Relaxed structures: Immm Nb3B4(001) on P6/mmm HfB2(10-11)

4 cells of Nb3B4(001) on 3 of HfB2(10-11), with [010] along [1-10-1]; the film is strained by +4.1% and −3.9% in the plane and +0.2% along its normal. The learned potential PET-MAD placed the film on the substrate, for up to three pairs of terminations. DFT then relaxed up to 6 Å on each side of the interface, with the rest of the substrate held and the rest of the film rigid, and the same atoms of each slab alone.

The interface (68 B, 18 Hf and 24 Nb atoms), relaxed in r2SCAN+rVV10:
110
Lattice="-4.6992 -4.4089 0 4.6992 -4.4089 0 0 0 40.32" pbc="T T F"
B 0.002 -6.543 7.431
B -1.565 -2.134 7.431
B 1.568 -2.134 7.431
Hf -3.132 -3.984 7.689
Hf 0.001 -3.984 7.689
Hf 3.134 -3.984 7.689
B -1.565 -5.916 7.912
B 1.568 -5.916 7.912
B 0.002 -1.507 7.912
B -1.566 -4.773 9.441
B 1.566 -4.773 9.441
B 0 -0.364 9.441
Hf -0.001 -6.69 9.828
Hf -1.567 -2.281 9.828
Hf 1.566 -2.281 9.828
B -3.134 -4.196 10.127
B -0.001 -4.196 10.127
B 3.132 -4.196 10.127
B -3.132 -3.082 11.577
B 0 -3.082 11.577
B 3.133 -3.082 11.577
Hf -1.566 -5.002 11.928
Hf 1.566 -5.002 11.928
Hf 0 -0.593 11.928
B 0 -6.935 12.277
B -1.566 -2.526 12.277
B 1.566 -2.526 12.277
B -3.133 -5.822 13.703
B 0 -5.822 13.703
B 3.133 -5.822 13.703
Hf -3.132 -3.34 14.057
Hf -0.001 -3.333 14.061
Hf 3.14 -3.336 14.064
B -1.566 -5.259 14.411
B 1.569 -5.26 14.406
B 0.002 -0.851 14.415
B -1.567 -4.151 15.844
B 1.571 -4.141 15.834
B 0.01 -8.563 15.856
Hf 0.008 -6.079 16.203
Hf -1.565 -1.663 16.205
Hf 1.572 -1.654 16.23
B -3.125 -3.598 16.551
B -0.01 -3.563 16.55
B 3.152 -3.582 16.562
B 1.584 -6.89 17.969
B -1.549 -6.862 18.075
B -0.013 -2.45 18.072
Hf 1.563 -4.333 18.208
Hf -1.528 -4.407 18.314
Hf 4.678 -4.415 18.37
B 0.078 -6.318 18.603
B -1.627 -1.883 18.677
B 1.56 -1.833 18.715
Nb -0.431 -2.64 20.614
Nb -0.644 -6.998 20.674
Nb 1.92 -4.985 20.781
Nb -2.903 -4.858 20.822
B 4.177 -4.849 21.507
B 1.8 -7.098 21.605
B -0.528 -4.841 21.559
B 1.822 -2.69 21.592
B 0.642 -1.567 22.45
B 0.609 -5.975 22.453
B 2.994 -3.767 22.454
B -1.684 -3.748 22.451
Nb 0.623 -8.173 23.382
Nb -1.698 -5.959 23.382
Nb 2.994 -5.964 23.367
Nb 0.632 -3.774 23.38
B 0.641 -5.967 24.283
B -1.7 -3.76 24.282
B 2.99 -3.768 24.281
B 0.635 -1.56 24.281
B 1.822 -7.071 25.234
B -0.528 -4.869 25.249
B 4.165 -4.871 25.246
B 1.818 -2.664 25.24
Nb -0.53 -7.074 26
Nb -2.88 -4.869 26
Nb 1.82 -4.869 26
Nb -0.53 -2.665 26
Nb 1.819 -7.073 27.821
Nb -0.531 -4.869 27.821
Nb 4.168 -4.869 27.821
Nb 1.819 -2.664 27.821
B -0.53 -7.072 28.566
B -2.88 -4.868 28.566
B 1.819 -4.868 28.566
B -0.53 -2.663 28.566
B 0.641 -8.174 29.521
B -1.709 -5.969 29.521
B 2.991 -5.969 29.521
B 0.641 -3.765 29.521
Nb 0.643 -5.969 30.421
Nb -1.707 -3.764 30.421
Nb 2.992 -3.764 30.421
Nb 0.643 -1.56 30.421
B 0.641 -8.174 31.32
B -1.708 -5.97 31.32
B 2.991 -5.97 31.32
B 0.641 -3.765 31.32
B -0.535 -7.072 32.27
B -2.885 -4.868 32.27
B 1.815 -4.868 32.27
B -0.535 -2.664 32.27
Nb 1.816 -7.071 32.975
Nb -0.533 -4.867 32.975
Nb 4.166 -4.867 32.975
Nb 1.816 -2.662 32.975

The strained slab of Immm Nb3B4(001) alone (32 B and 24 Nb atoms), relaxed in r2SCAN+rVV10:
56
Lattice="-4.6992 -4.4089 0 4.6992 -4.4089 0 0 0 25.6" pbc="T T F"
Nb -0.357 -7.122 6.717
Nb -2.708 -4.917 6.717
Nb 1.991 -4.917 6.717
Nb -0.357 -2.712 6.717
B -0.358 -4.917 7.421
B -2.707 -2.712 7.421
B 1.992 -2.713 7.421
B -0.358 -0.508 7.421
B 0.817 -6.019 8.334
B -1.533 -3.815 8.334
B 3.167 -3.815 8.334
B 0.817 -1.61 8.334
Nb -1.533 -6.019 9.274
Nb -3.882 -3.815 9.274
Nb 0.817 -3.815 9.274
Nb -1.533 -1.61 9.274
B 0.817 -6.019 10.175
B -1.533 -3.815 10.174
B 3.167 -3.815 10.174
B 0.817 -1.61 10.175
B -0.358 -4.917 11.131
B -2.707 -2.712 11.131
B 1.992 -2.713 11.131
B -0.358 -0.508 11.131
Nb -0.358 -7.122 11.889
Nb -2.707 -4.917 11.889
Nb 1.992 -4.917 11.889
Nb -0.358 -2.713 11.889
Nb -0.359 -4.916 13.71
Nb -2.708 -2.712 13.71
Nb 1.991 -2.712 13.71
Nb -0.359 -0.507 13.71
B -0.358 -7.12 14.454
B -2.708 -4.915 14.454
B 1.991 -4.915 14.454
B -0.358 -2.711 14.454
B -1.536 -6.017 15.41
B -3.886 -3.812 15.41
B 0.813 -3.812 15.41
B -1.536 -1.608 15.41
Nb 0.815 -6.016 16.31
Nb -1.535 -3.812 16.31
Nb 3.164 -3.812 16.31
Nb 0.815 -1.607 16.31
B -1.536 -6.017 17.209
B -3.886 -3.813 17.209
B 0.813 -3.813 17.209
B -1.536 -1.608 17.209
B -0.363 -7.12 18.159
B -2.712 -4.916 18.159
B 1.987 -4.916 18.159
B -0.363 -2.711 18.159
Nb -0.361 -4.914 18.864
Nb -2.71 -2.71 18.864
Nb 1.989 -2.71 18.864
Nb -0.361 -0.505 18.864
